Relaxed point defects in Hg2SiO4 (Fddd)

Each is one defect in a periodic cell, named by the atoms that it adds and removes. Nearby atoms may have rearranged, and its site needn't be the most stable one. Unless it was free, the lattice is the bulk crystal's, which may come from another functional.

One O vacancy (Hg16O31Si8, charge +2), loosely relaxed in r2SCAN+rVV10:
55
Lattice="6.5128 -5.6273 5.2633 -6.5128 -5.6273 5.2633 6.5128 -5.6273 -5.2633" pbc="T T T"
Hg 5.626 -6.994 -3.17
O 8.048 -7.846 -2.487
O 3.218 -6.12 -2.357
Hg 4.067 -4.228 -1.98
Si 2.288 -7.023 -1.368
Hg 10.796 -9.94 -0.816
Hg 0.819 -4.256 -0.57
Hg 4.103 -9.811 -0.46
O 3.138 -8.005 -0.389
O 1.401 -6.157 -0.297
O 9.28 -8.314 -0.203
O 8.378 -10.715 0.166
O 6.601 -8.829 0.183
O 1.651 -10.77 0.257
O -0.163 -8.965 0.331
O 4.947 -5.109 0.297
O 3.147 -3.304 0.309
Hg 5.726 -6.991 0.503
Si 8.096 -9.229 0.681
Si 0.781 -9.879 1.325
Si 4.01 -4.251 1.325
Hg 5.759 -12.662 1.869
Hg 2.457 -7.131 2.06
O 8.393 -8.894 2.241
O 1.769 -9.043 2.331
O 3.066 -5.184 2.281
O -0.143 -10.728 2.37
O -1.535 -3.289 2.386
O 7.732 -13.432 2.879
O 4.812 -8.096 2.933
O 6.547 -6.169 2.874
O 0.074 -6.109 2.917
Hg 0.793 -4.173 2.984
O -1.773 -7.868 3.131
O 3.686 -12.023 3.237
Hg 4.143 -9.997 3.333
Si 5.722 -7.137 3.912
Si 2.382 -12.723 3.952
Si -0.749 -6.972 4.025
Hg 0.851 -9.808 4.686
O 1.569 -11.721 4.923
O 6.723 -7.982 4.89
O 0.192 -7.878 5.015
O 4.847 -6.274 4.993
O -1.498 -6.023 5.183
O 3.135 -8.968 5.621
O 4.884 -10.817 5.714
Hg -4.105 -7.026 5.812
Hg 2.555 -6.995 5.819
Hg 5.631 -12.702 5.94
Si 4.025 -9.828 6.685
Hg 2.477 -12.548 7.616
O -1.655 -8.995 7.688
O 3.096 -10.611 7.799
Hg 0.736 -9.841 8.461

One O vacancy (Hg16O31Si8, charge +1, atomic moments summing to 0.7 μB), loosely relaxed in r2SCAN+rVV10:
55
Lattice="6.5128 -5.6273 5.2633 -6.5128 -5.6273 5.2633 6.5128 -5.6273 -5.2633" pbc="T T T"
Hg 5.623 -6.997 -3.23
O 7.928 -7.868 -2.437
O 3.288 -6.135 -2.348
Hg 4.111 -4.251 -1.978
Si 2.39 -7.053 -1.341
Hg 10.804 -9.908 -0.881
Hg 0.84 -4.281 -0.623
Hg 4.102 -9.818 -0.494
O 3.289 -7.948 -0.317
O 1.455 -6.182 -0.315
O 9.232 -8.268 -0.172
O 8.496 -10.693 0.13
O 6.586 -8.889 0.235
O 1.672 -10.759 0.268
O -0.158 -8.971 0.325
O 4.95 -5.103 0.323
O 3.125 -3.307 0.306
Hg 5.694 -7.029 0.568
Si 8.099 -9.249 0.693
Si 0.796 -9.87 1.326
Si 4.027 -4.207 1.331
Hg 5.848 -12.395 2.067
Hg 2.464 -7.095 2.079
O 1.764 -9.01 2.327
O 8.399 -8.933 2.262
O 3.084 -5.148 2.294
O -1.57 -3.291 2.345
O -0.109 -10.739 2.368
O 7.943 -13.541 2.891
O 4.819 -8.085 2.92
O 6.546 -6.171 2.886
O 0.086 -6.144 2.913
Hg 0.744 -4.203 3.004
O -1.729 -7.918 3.068
O 3.467 -11.972 3.208
Hg 4.132 -10.003 3.277
Si 5.718 -7.14 3.922
Si 2.25 -12.707 3.99
Si -0.773 -6.992 4.015
Hg 0.792 -9.791 4.72
O 6.718 -8.002 4.883
O 1.423 -11.73 4.976
O 0.163 -7.859 5.04
O 4.834 -6.269 4.987
O -1.627 -6.062 5.075
O 3.121 -8.993 5.574
O 4.9 -10.82 5.674
Hg 2.513 -7.021 5.838
Hg 5.643 -12.704 5.894
Hg -4.073 -7.014 5.862
Si 4.016 -9.845 6.639
Hg 2.493 -12.584 7.633
O 3.103 -10.651 7.746
O -1.64 -8.917 7.667
Hg 0.742 -9.852 8.423

One Hg vacancy (Hg15O32Si8, charge -1, atomic moments summing to 0.9 μB), loosely relaxed in r2SCAN+rVV10:
55
Lattice="6.5128 -5.6273 5.2633 -6.5128 -5.6273 5.2633 6.5128 -5.6273 -5.2633" pbc="T T T"
Hg 5.673 -7.034 -3.234
O 3.343 -6.099 -2.396
O 8.043 -7.937 -2.29
Hg 4.176 -4.227 -2.007
Si 2.464 -7.006 -1.367
Hg 10.599 -9.916 -0.554
Hg 0.816 -4.224 -0.619
Hg 4.062 -9.783 -0.543
O 3.401 -7.861 -0.333
O 1.527 -6.137 -0.346
O 4.881 -5.117 0.241
O 1.706 -10.751 0.285
O 8.211 -10.792 0.286
O -0.089 -8.955 0.289
O 6.455 -8.913 0.287
O 3.11 -3.31 0.347
Hg 5.875 -6.907 0.454
Si 0.812 -9.852 1.329
Si 7.332 -9.852 1.303
Si 4.055 -4.227 1.317
Hg 5.689 -12.674 2.023
Hg 2.471 -7.044 2.024
O -0.135 -10.753 2.293
O 6.401 -10.739 2.313
O 8.27 -8.961 2.306
O 1.76 -8.948 2.286
O 3.152 -5.129 2.349
O -1.523 -3.32 2.35
O 8.079 -13.567 2.893
O 4.799 -7.978 2.87
O 6.577 -6.136 2.898
O 3.363 -11.805 2.984
O -1.734 -7.899 2.998
O 0.102 -6.137 2.976
Hg 0.815 -4.221 3.212
Hg 3.964 -9.85 3.254
Si 5.678 -7.072 3.898
Si 2.449 -12.695 4.021
Si -0.814 -7.006 4.026
O 6.618 -7.939 4.919
O 4.74 -6.215 4.932
O 3.427 -13.628 4.959
O -1.789 -6.073 4.967
O 1.591 -11.847 5.1
O 0.059 -7.856 5.088
O 3.263 -8.954 5.501
O 5.029 -10.765 5.61
Hg 2.27 -7.169 5.718
Hg 5.716 -12.681 5.872
Hg -4.089 -7.021 5.87
Si 4.086 -9.845 6.579
Hg 2.455 -12.651 7.282
O 3.166 -10.724 7.607
O -1.539 -8.976 7.61
Hg 0.816 -9.85 8.42

One Si vacancy (Hg16O32Si7, charge -4), loosely relaxed in r2SCAN+rVV10:
55
Lattice="6.5128 -5.6273 5.2633 -6.5128 -5.6273 5.2633 6.5128 -5.6273 -5.2633" pbc="T T T"
Hg 5.552 -7.037 -3.069
O 3.062 -5.947 -2.464
O 8.026 -7.94 -2.389
Hg 4.097 -4.11 -2.131
Si 2.415 -6.939 -1.352
Hg 10.611 -9.955 -0.506
Hg 4.05 -9.738 -0.509
O 3.558 -7.685 -0.462
Hg 0.816 -4.219 -0.533
O 1.514 -6.125 -0.248
O 2.145 -10.751 0.302
O 8.2 -10.763 0.28
O 6.449 -8.926 0.283
O 5.028 -5.081 0.27
O 3.181 -3.362 0.305
Hg 5.821 -6.959 0.58
Si 7.326 -9.845 1.313
Si 4.136 -4.218 1.314
Hg 5.822 -12.732 2.046
Hg 2.591 -7.032 2.195
O -0.508 -10.752 2.321
O 6.454 -10.765 2.346
O 2.145 -8.949 2.313
O 8.201 -8.925 2.344
O 3.186 -5.08 2.324
O -1.553 -3.363 2.324
O 5.083 -8.119 2.803
O 0.116 -6.126 2.872
O 8.036 -13.594 3.016
O 6.618 -6.095 3.015
O 3.554 -12.005 3.086
Hg 4.05 -9.954 3.136
O -1.926 -7.686 3.091
Hg 0.817 -4.22 3.161
Hg 0.821 -9.846 3.885
Si 5.73 -7.124 3.911
Hg 7.326 -15.468 4.002
Si 2.414 -12.754 3.978
Si -0.782 -6.94 3.979
O 4.59 -6.379 4.806
O 1.525 -11.725 4.874
O 0.112 -7.968 4.871
O 6.634 -7.937 5.014
O 3.064 -13.745 5.088
O -1.427 -5.948 5.092
O 3.113 -8.98 5.536
O 6.004 -14.573 5.575
O 4.956 -10.705 5.566
Hg 5.552 -12.659 5.696
Hg -3.921 -7.038 5.695
Hg 2.32 -7.101 5.844
Si 4.004 -9.845 6.577
Hg 2.32 -12.588 7.309
O 3.113 -10.71 7.62
O -1.486 -8.98 7.62

One Si vacancy (Hg16O32Si7, charge -3, atomic moments summing to 0.9 μB), loosely relaxed in r2SCAN+rVV10:
55
Lattice="6.5128 -5.6273 5.2633 -6.5128 -5.6273 5.2633 6.5128 -5.6273 -5.2633" pbc="T T T"
Hg 5.572 -7.021 -3.099
O 8.032 -7.936 -2.394
O 3.089 -5.968 -2.441
Hg 4.048 -4.118 -2.111
Si 2.412 -6.956 -1.339
Hg 10.559 -9.946 -0.527
Hg 4.104 -9.745 -0.535
Hg 0.816 -4.216 -0.518
O 3.531 -7.728 -0.437
O 1.512 -6.131 -0.241
O 8.204 -10.767 0.285
O 2.147 -10.708 0.31
O 6.449 -8.917 0.288
O 5.007 -5.078 0.264
O 3.162 -3.338 0.322
Hg 5.818 -6.949 0.573
Si 7.327 -9.843 1.313
Si 4.119 -4.219 1.316
Hg 5.82 -12.742 2.047
Hg 2.57 -7.057 2.14
O 6.452 -10.771 2.34
O -0.513 -10.721 2.325
O 2.156 -8.996 2.301
O 8.202 -8.918 2.34
O 3.168 -5.105 2.311
O -1.539 -3.344 2.309
O 5.046 -8.094 2.828
O 0.12 -6.133 2.864
O 8.029 -13.597 3.018
O 6.62 -6.093 3.017
O 3.533 -11.96 3.06
O -1.899 -7.729 3.063
Hg 0.819 -4.219 3.146
Hg 4.11 -9.948 3.16
Hg 0.813 -9.851 3.911
Si 5.729 -7.106 3.927
Hg 7.321 -15.473 3.978
Si 2.418 -12.738 3.965
Si -0.779 -6.956 3.963
O 4.613 -6.331 4.832
O 1.528 -11.724 4.876
O 0.121 -7.971 4.866
O 6.632 -7.93 5.021
O 3.102 -13.723 5.065
O -1.457 -5.971 5.067
O 3.13 -8.981 5.525
O 5.994 -14.603 5.576
O 4.969 -10.725 5.578
Hg 5.572 -12.673 5.735
Hg -3.942 -7.013 5.742
Hg 2.325 -7.109 5.845
Si 4.016 -9.845 6.576
Hg 2.325 -12.58 7.314
O 3.128 -10.707 7.627
O -1.508 -8.983 7.63

One interstitial O atom (Hg16O33Si8, charge -2), loosely relaxed in r2SCAN+rVV10:
57
Lattice="6.5128 -5.6273 5.2633 -6.5128 -5.6273 5.2633 6.5128 -5.6273 -5.2633" pbc="T T T"
Hg 5.632 -7.028 -3.237
O 8.007 -7.954 -2.431
O 3.345 -6.093 -2.26
Hg 4.144 -4.215 -2.017
Si 2.433 -6.989 -1.259
Hg 10.508 -9.82 -0.579
Hg 4.113 -9.816 -0.465
Hg 0.801 -4.19 -0.537
O 3.339 -7.915 -0.259
O 1.566 -6.09 -0.2
O 1.702 -10.777 0.199
O 6.55 -8.954 0.329
O -0.07 -8.95 0.281
O 4.983 -5.154 0.312
O 3.16 -3.36 0.34
O 8.321 -10.819 0.473
Hg 5.782 -7.044 0.596
Si 0.843 -9.882 1.27
Si 4.111 -4.235 1.345
Si 7.402 -9.853 1.406
Hg 5.739 -12.626 1.916
Hg 2.525 -7.084 2.064
O -0.073 -10.777 2.264
O 1.808 -9.039 2.273
O 6.431 -10.684 2.426
O 8.306 -8.924 2.412
O 3.248 -5.143 2.389
O -1.575 -3.257 2.474
O -1.737 -5.605 2.715
O -1.691 -7.976 2.829
O 3.362 -11.809 2.865
O 4.781 -7.94 2.941
O 6.525 -6.097 2.886
O 7.995 -13.468 2.995
Hg 0.845 -4.258 3.167
O 0.573 -6.276 3.284
Hg 4.042 -9.877 3.412
Si -0.949 -6.801 3.766
Si 2.371 -12.651 3.857
Si 5.671 -7.005 3.937
Hg 0.767 -9.721 4.672
O 1.411 -11.696 4.755
O 3.217 -13.543 4.944
O -0.199 -7.94 4.945
O 6.636 -7.872 4.938
O 4.804 -6.079 4.97
O -1.703 -6.106 5.123
O 5.019 -10.765 5.515
O 3.534 -8.889 5.58
Hg 5.685 -12.683 5.783
Hg -4.036 -7.044 5.804
Hg 2.496 -7.152 5.854
Si 4.18 -10.06 6.81
O 2.602 -10.574 7.093
Hg 2.397 -12.597 7.329
O -1.507 -8.938 7.613
Hg 0.76 -9.794 8.476

One interstitial O atom (Hg16O33Si8, charge -1, atomic moments summing to 0.9 μB), loosely relaxed in r2SCAN+rVV10:
57
Lattice="6.5128 -5.6273 5.2633 -6.5128 -5.6273 5.2633 6.5128 -5.6273 -5.2633" pbc="T T T"
Hg 5.671 -7.001 -3.232
O 8.029 -7.907 -2.375
O 3.348 -6.138 -2.304
Hg 4.107 -4.251 -2.014
Si 2.435 -7.017 -1.282
Hg 10.524 -9.822 -0.563
Hg 0.823 -4.194 -0.572
Hg 4.081 -9.829 -0.442
O 3.345 -7.926 -0.27
O 1.579 -6.095 -0.236
O 1.695 -10.768 0.247
O 6.52 -8.953 0.296
O -0.084 -8.946 0.291
O 4.969 -5.15 0.32
O 3.156 -3.341 0.331
O 8.278 -10.824 0.381
Hg 5.764 -7.043 0.584
Si 0.834 -9.856 1.297
Si 4.085 -4.229 1.342
Si 7.375 -9.873 1.353
Hg 5.71 -12.644 1.955
Hg 2.517 -7.061 2.058
O -0.074 -10.741 2.316
O 1.788 -8.991 2.294
O 6.416 -10.714 2.373
O 8.285 -8.968 2.371
O 3.198 -5.122 2.384
O -1.498 -3.261 2.408
O -1.68 -5.614 2.659
O 3.375 -11.78 2.915
O -1.753 -7.987 2.89
O 4.786 -7.925 2.934
O 6.568 -6.115 2.895
O 7.991 -13.503 2.981
O 0.429 -6.225 3.097
Hg 0.848 -4.208 3.2
Hg 4.072 -9.85 3.334
Si -0.938 -6.884 3.816
Si 2.405 -12.625 3.92
Si 5.688 -7.007 3.94
Hg 0.78 -9.736 4.677
O 1.475 -11.68 4.87
O -0.078 -7.898 4.926
O 6.626 -7.895 4.944
O 3.252 -13.541 4.987
O 4.81 -6.085 4.966
O -1.727 -6.121 5.087
O 5.019 -10.75 5.484
O 3.399 -8.943 5.597
Hg 5.71 -12.668 5.736
Hg -4.071 -7.044 5.845
Hg 2.489 -7.134 5.859
Si 4.196 -9.986 6.733
Hg 2.405 -12.653 7.332
O 2.765 -10.624 7.345
O -1.527 -8.941 7.614
Hg 0.741 -9.804 8.49

One interstitial Hg atom (Hg17O32Si8, charge +2), loosely relaxed in r2SCAN+rVV10:
57
Lattice="6.5128 -5.6273 5.2633 -6.5128 -5.6273 5.2633 6.5128 -5.6273 -5.2633" pbc="T T T"
Hg 5.643 -7.035 -3.177
O 8.009 -7.928 -2.292
O 3.378 -6.173 -2.33
Hg 4.104 -4.242 -2.017
Si 2.46 -7.071 -1.314
Hg 0.79 -4.25 -0.625
Hg 10.48 -9.906 -0.508
Hg 4.688 -9.544 -0.484
O 1.507 -6.189 -0.317
O 3.369 -7.92 -0.234
O 3.071 -3.437 0.193
O 8.209 -10.772 0.278
O -0.111 -8.995 0.317
O 5.06 -5.03 0.344
O 6.658 -8.771 0.351
O 1.661 -10.875 0.551
Hg 5.825 -6.891 0.746
Si 7.395 -9.854 1.346
Si 4.002 -4.227 1.273
Si 0.731 -9.833 1.433
Hg 5.583 -12.519 1.878
Hg 2.467 -7.06 2.025
O 6.357 -10.67 2.291
O 3.193 -5.143 2.345
O -1.528 -3.373 2.33
O -0.155 -10.743 2.445
O 8.324 -9.059 2.423
O 1.651 -8.922 2.406
O 8.117 -13.62 2.89
O 3.302 -11.723 2.883
O -1.728 -7.921 2.896
O 4.843 -7.898 2.911
O 0.12 -6.144 2.866
O 6.63 -6.048 3.032
Hg 0.903 -4.263 3.137
Hg 4.038 -9.797 3.171
Si 2.45 -12.634 3.937
Si -0.805 -7.019 3.897
Hg -4.097 -5.156 3.921
Si 5.7 -7.02 3.996
Hg 0.86 -9.801 4.722
O 3.404 -13.559 4.901
O -1.738 -6.058 4.869
O 1.598 -11.727 4.994
O 0.056 -7.899 4.978
O 6.623 -7.925 4.997
O 4.769 -6.152 5.03
O 5.055 -10.732 5.449
O 3.244 -8.918 5.479
Hg 5.755 -12.651 5.817
Hg 2.418 -7.063 5.884
Hg -4.158 -7.238 6.079
Si 4.158 -9.828 6.459
Hg 2.534 -12.872 7.051
O 3.222 -10.882 7.319
O -1.796 -8.755 7.532
Hg 0.125 -9.5 8.43

One interstitial Hg atom (Hg17O32Si8, charge +1, atomic moments summing to 0.8 μB), loosely relaxed in r2SCAN+rVV10:
57
Lattice="6.5128 -5.6273 5.2633 -6.5128 -5.6273 5.2633 6.5128 -5.6273 -5.2633" pbc="T T T"
Hg 5.68 -7.054 -3.202
O 8.032 -7.926 -2.324
O 3.393 -6.206 -2.334
Hg 4.122 -4.272 -2.018
Si 2.497 -7.112 -1.304
Hg 10.433 -9.929 -0.497
Hg 4.752 -9.57 -0.528
O 1.494 -6.245 -0.35
O 3.415 -7.916 -0.196
O 2.996 -3.445 0.154
O 8.211 -10.79 0.28
O 5.021 -5.008 0.328
O -0.139 -9.013 0.396
O 6.68 -8.761 0.352
O 1.701 -10.823 0.588
Hg 5.838 -6.862 0.799
Si 3.941 -4.213 1.236
Si 7.417 -9.845 1.34
Si 0.738 -9.848 1.49
Hg 5.555 -12.485 1.829
Hg 2.463 -7.074 2.002
O 6.387 -10.659 2.298
O 3.163 -5.141 2.321
O -1.492 -3.392 2.291
O 8.363 -9.069 2.413
O -0.14 -10.771 2.495
O 1.627 -8.916 2.473
O 8.232 -13.75 2.916
O 3.319 -11.719 2.905
O -1.683 -7.962 2.885
O 4.859 -7.886 2.895
O 0.123 -6.148 2.883
O 6.66 -6.043 3.051
Hg 0.916 -4.26 3.128
Hg 4.035 -9.782 3.156
Si 2.449 -12.639 3.936
Si -0.804 -7.037 3.899
Hg -4.188 -4.859 3.86
Si 5.718 -7.016 3.993
Hg 7.303 -9.904 4.6
Hg 0.865 -9.805 4.763
O -1.781 -6.104 4.85
O 3.382 -13.566 4.922
O 1.579 -11.743 4.991
O 0.062 -7.896 4.999
O 6.612 -7.942 5
O 4.76 -6.171 5.028
O 5.093 -10.737 5.401
O 3.273 -8.932 5.452
Hg 5.738 -12.662 5.842
Hg 2.418 -7.093 5.946
Hg -4.151 -7.181 5.975
Si 4.19 -9.849 6.422
Hg 2.538 -12.838 7.138
O 3.294 -10.902 7.303
O -1.919 -8.695 7.483
Hg -0.101 -9.399 8.52

One interstitial Si atom (Hg16O32Si9, charge +4), loosely relaxed in r2SCAN+rVV10:
57
Lattice="6.5128 -5.6273 5.2633 -6.5128 -5.6273 5.2633 6.5128 -5.6273 -5.2633" pbc="T T T"
Hg 5.751 -7.004 -3.186
O 8.084 -7.96 -2.374
O 3.266 -6.238 -2.417
Hg 4.07 -4.323 -2.169
Si 2.445 -9.498 -1.316
Si 2.442 -7.055 -1.317
O 3.361 -8.304 -0.59
Hg 0.817 -4.322 -0.467
Hg 10.517 -9.893 -0.433
Hg 5.169 -10.093 -0.225
O 1.614 -6.239 -0.219
O 1.863 -10.41 -0.086
O 2.983 -3.312 0.135
O -0.14 -8.894 0.195
O 4.854 -5.102 0.19
O 8.215 -10.678 0.311
O 6.573 -8.754 0.541
Hg 5.683 -6.898 0.664
Si 3.899 -4.162 1.141
Si 0.872 -9.709 1.157
Si 7.502 -9.789 1.486
Hg 5.714 -12.524 1.961
O 0.268 -10.863 2.099
Hg 2.506 -6.98 2.129
O 1.817 -8.885 2.189
O 3.187 -5.054 2.315
O 6.546 -10.729 2.436
O -1.485 -3.263 2.437
O 8.417 -8.939 2.492
O -1.715 -8.053 2.746
O 3.338 -11.77 2.896
O 0.029 -6.143 2.935
O 4.869 -8.001 2.986
O 6.919 -6.352 3.136
Hg 0.89 -4.266 3.061
O 8.039 -13.934 3.219
Hg 4.046 -9.866 3.303
Si -0.884 -7.165 3.837
Si 2.447 -12.686 3.945
Si 5.776 -7.162 4.052
Hg 0.846 -9.868 4.59
O -2.028 -6.356 4.753
O 0.023 -8.002 4.904
O 3.325 -13.588 4.998
O 1.555 -11.774 4.996
O 4.86 -6.144 4.955
O 6.61 -8.048 5.143
O 3.068 -8.886 5.708
Hg 5.65 -12.632 5.816
O 4.626 -10.859 5.795
Hg 2.382 -6.978 5.763
Hg -4.183 -6.957 5.926
Si 4.018 -9.708 6.738
Hg 2.556 -12.584 7.222
O -1.686 -8.754 7.349
O 3.03 -10.413 7.981
Hg -0.278 -10.088 8.111

O in place of one Hg atom (Hg15O33Si8, charge -2), loosely relaxed in r2SCAN+rVV10:
56
Lattice="6.5128 -5.6273 5.2633 -6.5128 -5.6273 5.2633 6.5128 -5.6273 -5.2633" pbc="T T T"
Hg 5.761 -7.067 -3.226
O 3.392 -6.155 -2.394
O 8.065 -7.941 -2.224
Hg 4.182 -4.279 -2.002
Si 2.402 -7.046 -1.428
Hg 3.876 -9.816 -0.596
Hg 0.84 -4.185 -0.636
Hg 10.67 -9.86 -0.55
O 3.327 -7.875 -0.351
O 1.52 -6.117 -0.402
O 1.72 -10.794 0.327
O 8.145 -10.84 0.322
O -0.103 -8.985 0.315
O 6.38 -9.012 0.307
O 4.882 -5.152 0.312
O 3.118 -3.325 0.349
Hg 5.754 -7.03 0.471
Hg -0.723 -7.078 0.592
Si 0.819 -9.878 1.319
Si 7.279 -9.905 1.342
Si 4.014 -4.246 1.346
Hg 2.441 -7.057 2.007
Hg 5.682 -12.71 2.332
O -0.121 -10.764 2.316
O 1.78 -8.965 2.265
O 8.242 -9.025 2.324
O 3.069 -5.136 2.344
O 6.334 -10.744 2.384
O -1.376 -3.376 2.399
O 8.025 -13.565 2.831
O 6.705 -6.098 2.842
O -1.744 -7.95 2.922
O 4.847 -7.914 2.851
O 3.339 -11.749 3.076
O 0.137 -6.218 3.102
Hg 3.971 -9.778 3.277
Hg 0.846 -4.256 3.345
Si 5.779 -6.984 3.835
Si -0.96 -7.007 3.987
Si 2.419 -12.652 4.1
O 6.679 -7.882 4.876
O -1.95 -6.104 4.887
O 4.841 -6.146 4.886
O 3.421 -13.597 5.014
O 0.788 -8.769 5.101
O 1.536 -11.833 5.164
O -0.385 -7.884 5.283
O 3.498 -8.889 5.533
O 5.159 -10.786 5.638
Hg 2.485 -7.085 5.808
Hg -4.095 -7.051 5.957
Si 4.226 -9.859 6.601
Hg 0.799 -9.973 6.938
Hg 2.462 -12.701 7.312
O 3.205 -10.714 7.547
O -1.575 -9.03 7.667

O in place of one Hg atom (Hg15O33Si8, charge -1, atomic moments summing to 0.9 μB), loosely relaxed in r2SCAN+rVV10:
56
Lattice="6.5128 -5.6273 5.2633 -6.5128 -5.6273 5.2633 6.5128 -5.6273 -5.2633" pbc="T T T"
Hg 5.768 -7.039 -3.166
O 3.373 -6.162 -2.388
O 8.061 -7.976 -2.299
Hg 4.107 -4.233 -2.048
Si 2.465 -7.04 -1.349
Hg 10.614 -9.882 -0.578
Hg 0.833 -4.207 -0.623
Hg 4.054 -9.838 -0.508
O 1.555 -6.125 -0.351
O 3.381 -7.91 -0.317
O 1.678 -10.788 0.242
O -0.068 -8.951 0.222
O 4.848 -5.158 0.219
O 8.138 -10.85 0.318
O 6.403 -8.976 0.292
O 3.142 -3.304 0.308
Hg 5.855 -6.947 0.444
Si 0.811 -9.855 1.275
Si 7.28 -9.883 1.332
Si 4.058 -4.237 1.29
Hg 2.497 -7.046 2.011
Hg 5.621 -12.668 2.164
O 1.792 -8.962 2.203
O -0.165 -10.705 2.264
O 8.229 -8.996 2.32
O 3.142 -5.112 2.337
O 6.339 -10.757 2.356
O -1.383 -3.353 2.438
O -1.886 -7.861 2.84
O 8.064 -13.575 2.902
O 4.791 -7.97 2.906
O 6.586 -6.152 2.876
O 3.312 -11.775 2.972
O 0.163 -6.251 3.044
Hg 3.916 -9.823 3.325
Hg 0.851 -4.282 3.287
Si 5.692 -7.059 3.909
Si -0.98 -7.01 3.872
Si 2.418 -12.681 4.018
O 0.882 -8.66 4.812
O 3.445 -13.602 4.932
O 6.617 -7.926 4.941
O 4.787 -6.162 4.938
O -0.39 -8.231 4.951
O -1.767 -6.147 4.988
O 1.56 -11.833 5.073
O 5.11 -10.752 5.649
O 3.432 -8.878 5.605
Hg 5.749 -12.686 5.799
Hg 2.517 -7.061 5.855
Hg -4.115 -7.043 5.883
Si 4.193 -9.847 6.66
Hg 2.381 -12.636 7.169
O -1.515 -8.989 7.577
O 3.251 -10.732 7.653
Hg 0.852 -9.878 8.365

O in place of one Si atom (Hg16O33Si7, charge +2, atomic moments summing to 1.8 μB), relaxed in r2SCAN+rVV10:
56
Lattice="6.5128 -5.6273 5.2633 -6.5128 -5.6273 5.2633 6.5128 -5.6273 -5.2633" pbc="T T T"
Hg 5.717 -7.064 -3.427
O 7.835 -7.839 -2.398
O 3.496 -6.168 -2.316
Hg 4.12 -4.216 -2.038
Si 2.523 -7.037 -1.318
Hg 10.451 -9.882 -0.584
Hg 4.201 -9.813 -0.583
Hg 0.813 -4.22 -0.601
O 1.572 -6.134 -0.337
O 3.346 -7.935 -0.207
O 2.132 -10.677 -0.001
O 8.263 -10.74 0.292
O 6.396 -8.954 0.29
O 4.919 -5.13 0.297
O 3.094 -3.335 0.386
Hg 5.71 -7.022 0.596
Si 7.327 -9.847 1.305
Si 4.081 -4.21 1.362
O 0.817 -9.841 1.743
Hg 2.421 -7.002 1.831
Hg 5.7 -12.633 2.057
O 6.419 -10.739 2.339
O 8.233 -8.96 2.344
O 3.224 -5.095 2.446
O -1.6 -3.346 2.447
O 0.139 -10.704 2.53
O 1.517 -8.997 2.532
O 8.156 -13.603 2.931
O 3.263 -11.737 2.927
O -1.631 -7.958 2.915
O 4.654 -7.9 2.946
O 0.302 -6.223 2.858
O 6.506 -6.091 2.943
Hg 0.813 -4.218 3.107
Hg 4.026 -9.85 3.23
Si 2.3 -12.641 3.899
Si -0.673 -7.053 3.892
Si 5.62 -7.031 3.948
O 3.161 -13.614 4.896
O 6.565 -7.935 4.935
O -1.538 -6.087 4.888
O 1.459 -11.784 5.017
Hg 0.814 -9.848 4.957
O 0.171 -7.911 5.006
O 4.786 -6.136 5.055
O 6.002 -14.644 5.242
Hg 5.581 -12.694 5.644
O 3.219 -8.938 5.559
O 5.042 -10.732 5.653
Hg -3.96 -7.001 5.651
Hg 2.428 -7.048 5.863
Si 4.055 -9.857 6.627
Hg 2.438 -12.691 7.326
O 3.047 -10.751 7.564
O -1.427 -8.942 7.564
Hg 0.814 -9.844 8.565

O in place of one Si atom (Hg16O33Si7, charge +4), loosely relaxed in r2SCAN+rVV10:
56
Lattice="6.5128 -5.6273 5.2633 -6.5128 -5.6273 5.2633 6.5128 -5.6273 -5.2633" pbc="T T T"
Hg 5.592 -6.949 -2.994
O 7.956 -7.9 -2.461
O 3.191 -6.026 -2.309
Hg 3.976 -4.162 -2.129
Si 2.401 -6.995 -1.23
Hg 4.211 -9.757 -0.617
Hg 10.465 -9.905 -0.467
Hg 0.771 -4.214 -0.433
O 3.393 -7.867 -0.25
O 1.466 -6.169 -0.155
O 3.172 -3.378 0.195
O 8.476 -10.727 0.28
O 6.623 -8.913 0.33
O 4.958 -5.189 0.329
O 1.906 -10.55 0.41
Hg 5.783 -7.047 0.624
O 1.191 -9.847 1.32
Si 7.517 -9.837 1.326
Si 4.091 -4.212 1.302
Hg 5.777 -12.622 1.992
Hg 2.55 -7.012 1.976
O 1.972 -9.172 2.181
O 6.605 -10.757 2.313
O -1.531 -3.293 2.279
O 8.48 -8.965 2.374
O 3.184 -5.035 2.421
O -0.663 -10.612 2.824
O -1.735 -7.933 2.828
O 3.381 -11.841 2.897
O 0.234 -6.238 2.858
O 8.068 -13.522 2.967
O 4.705 -7.937 3.047
O 6.54 -6.086 2.981
Hg 0.781 -4.242 3.057
Hg 4.193 -9.949 3.285
Si 2.382 -12.705 3.876
Si -0.78 -7.054 3.866
Si 5.681 -7.01 4.012
Hg 0.764 -9.906 4.68
O -1.734 -6.12 4.832
O 1.531 -11.802 4.932
O 0.084 -7.974 4.9
O 5.842 -14.71 5.011
O 3.171 -13.669 4.96
O 6.685 -7.854 5
O 4.729 -6.143 5.066
O 3.099 -9.033 5.507
Hg 5.596 -12.759 5.624
O 4.966 -10.794 5.63
Hg 2.406 -7.124 5.824
Hg -3.998 -7.047 5.917
Si 4.029 -9.851 6.587
Hg 2.418 -12.574 7.375
O -1.516 -8.874 7.51
O 3.075 -10.654 7.663
Hg 0.751 -9.787 8.471
